Relaxed surfaces of Sr3TeS2 (P-3m1)

Miller indices refer to the conventional cell with roughly a = 4.4 Å, c = 10.7 Å. A slab's termination, or an adsorbate's site, needn't be the most stable one. Unless it was free, the lattice is the bulk crystal's, which may come from another functional.

A (01-12) slab (10 S, 15 Sr and 5 Te atoms), relaxed in r2SCAN+rVV10:
30
Lattice="4.3966 0 0 0 13.2462 0 0 0 28.1313" pbc="T T F"
Te 0 13.206 7.565
Sr 2.198 2.426 7.73
S 0 4.552 7.851
Sr 2.198 6.664 8.001
S 0 8.753 8.011
Sr 2.198 10.816 7.985
Sr 0 4.594 10.838
Te 2.198 2.177 10.913
S 2.198 6.706 10.959
Sr 0 8.824 11.002
S 2.198 10.938 10.997
Sr 0 13.028 10.962
Sr 2.198 6.791 13.978
Te 0 4.378 14.066
S 0 8.895 14.063
Sr 2.198 11.001 14.066
S 0 13.107 14.068
Sr 2.198 1.965 14.153
S 2.198 11.064 17.135
Sr 0 13.178 17.129
S 2.198 2.049 17.172
Te 2.198 6.579 17.219
Sr 0 8.974 17.169
Sr 0 4.162 17.294
S 0 0.003 20.12
Sr 2.198 2.091 20.13
Sr 2.198 11.186 20.146
S 0 4.204 20.281
Sr 2.198 6.33 20.401
Te 0 8.796 20.566
